Relaxed surfaces of Mg2SbN (P63/mmc)

Miller indices refer to the conventional cell with roughly a = 3.2 Å, c = 14.6 Å. A slab's termination, or an adsorbate's site, needn't be the most stable one. Unless it was free, the lattice is the bulk crystal's, which may come from another functional.

A (0001) slab (4 Mg, 2 N and 2 Sb atoms), relaxed in r2SCAN with the first 3 atoms held:
8
Lattice="3.2481 0 0 -1.624 2.8129 0 0 0 26.2832" pbc="T T F"
N 0 0 10.811
Mg 1.624 0.938 11.821
Sb 0 1.875 14.462
Sb 1.624 0.938 7.088
Mg 0 1.875 9.781
Mg 1.624 0.938 16.937
N 0 0 18.078
Mg 0 1.875 18.975

A (10-10) slab (16 Mg, 8 N and 8 Sb atoms), relaxed in r2SCAN with the first 16 atoms held:
32
Lattice="3.2481 0 0 0 14.6036 0 0 0 26.5094" pbc="T T F"
Mg 1.624 1.011 10.911
Mg 1.624 6.291 10.911
Sb 1.624 10.953 10.911
N 0 0 11.848
N 0 7.302 11.848
Sb 1.624 3.651 12.786
Mg 1.624 8.312 12.786
Mg 1.624 13.593 12.786
Mg 0 1.011 13.724
Mg 0 6.291 13.724
Sb 0 10.953 13.724
N 1.624 0 14.661
N 1.624 7.302 14.661
Sb 0 3.651 15.599
Mg 0 8.312 15.599
Mg 0 13.593 15.599
Sb 1.624 3.651 7.279
Mg 0 1.01 8.234
Mg 0 6.292 8.234
N 1.624 0.052 9.057
N 1.624 7.249 9.057
Sb 0 3.651 9.86
Mg 0 8.309 9.946
Mg 0 13.597 9.946
Mg 1.624 1.007 16.563
Mg 1.624 6.295 16.563
Sb 1.624 10.953 16.65
N 0 7.354 17.452
N 0 14.551 17.452
Mg 1.624 8.311 18.275
Mg 1.624 13.594 18.275
Sb 0 10.953 19.23

A (10-11) slab (16 Mg, 8 N and 8 Sb atoms), relaxed in r2SCAN with the first 13 atoms held:
32
Lattice="3.2481 0 0 1.624 14.872 0 0 0 26.2503" pbc="T T F"
N 3.248 6.106 11.034
Sb 1.624 2.344 11.264
Mg 1.624 14.446 11.686
Mg 1.624 6.921 12.146
N 3.248 13.276 12.415
Mg 3.248 4.759 12.684
Mg 1.624 12.106 13.145
Sb 3.248 9.336 13.566
N 1.624 5.574 13.796
Sb 3.248 1.812 14.026
Mg 3.248 13.913 14.448
Mg 3.248 6.389 14.908
N 1.624 12.744 15.177
Mg 3.248 5.503 7.521
Sb 3.248 2.649 8.283
N 1.624 6.379 8.315
Mg 1.624 0.042 9.019
Mg 3.248 7.378 9.351
N 1.624 13.845 9.685
Mg 1.624 5.185 10.049
Mg 3.248 12.636 10.361
Sb 1.624 9.841 10.68
Mg 1.624 4.246 15.603
Mg 3.248 11.595 15.896
Sb 1.624 8.863 16.408
Sb 1.624 1.353 16.616
N 3.248 5.217 16.591
Mg 1.624 13.442 17.185
Mg 1.624 6.002 17.557
N 3.248 12.246 17.897
Mg 1.624 11.178 18.543
Sb 3.248 8.418 18.962

A (20-21) slab (32 Mg, 16 N and 16 Sb atoms), relaxed in r2SCAN with the first 28 atoms held:
64
Lattice="3.2481 0 0 1.624 29.3423 0 0 0 27.3668" pbc="T T F"
Mg 1.624 20.349 11.36
Sb 1.624 3.005 11.574
N 3.248 13.997 11.69
Sb 1.624 24.989 11.807
Mg 1.624 7.645 12.02
Mg 3.248 0.287 12.254
N 3.248 21.265 12.39
Mg 1.624 12.901 12.527
Mg 3.248 5.543 12.76
Sb 1.624 17.541 12.973
N 3.248 28.533 13.09
Sb 3.248 10.183 13.207
Mg 1.624 22.181 13.42
Mg 3.248 14.823 13.654
N 1.624 6.459 13.79
Mg 1.624 27.438 13.927
Mg 3.248 20.079 14.16
Sb 3.248 2.735 14.373
N 1.624 13.727 14.49
Sb 3.248 24.719 14.607
Mg 3.248 7.375 14.82
Mg 1.624 0.017 15.054
N 1.624 20.995 15.19
Mg 3.248 12.632 15.327
Mg 1.624 5.273 15.56
Sb 3.248 17.271 15.773
N 1.624 28.264 15.89
Sb 1.624 9.913 16.007
Sb 1.624 18.088 7.499
Mg 3.248 5.793 7.56
Mg 3.248 15.376 8.212
N 1.624 6.736 8.273
Sb 3.248 3.022 8.579
Mg 3.248 20.618 8.696
N 1.624 14.344 8.931
Mg 3.248 7.829 9.209
Mg 1.624 0.497 9.553
N 1.624 21.489 9.607
Mg 3.248 13.191 9.692
Mg 1.624 5.708 10.107
Sb 3.248 17.837 10.072
Sb 1.624 10.421 10.265
N 1.624 28.839 10.32
Mg 3.248 22.454 10.597
Mg 1.624 15.104 10.887
N 3.248 6.709 11.012
Mg 3.248 27.708 11.113
Mg 3.248 21.939 16.183
Mg 1.624 14.549 16.478
N 3.248 6.287 16.55
Mg 3.248 27.175 16.7
Sb 1.624 2.506 16.996
Mg 1.624 19.841 16.99
N 3.248 13.412 17.263
Mg 1.624 7.103 17.466
Sb 1.624 24.469 17.509
Mg 1.624 29.121 17.831
Mg 1.624 12.376 17.982
N 3.248 20.819 17.96
Sb 3.248 9.677 18.606
N 3.248 27.982 18.641
Mg 1.624 21.698 18.864
Mg 1.624 26.972 19.375
Sb 3.248 24.231 20.077
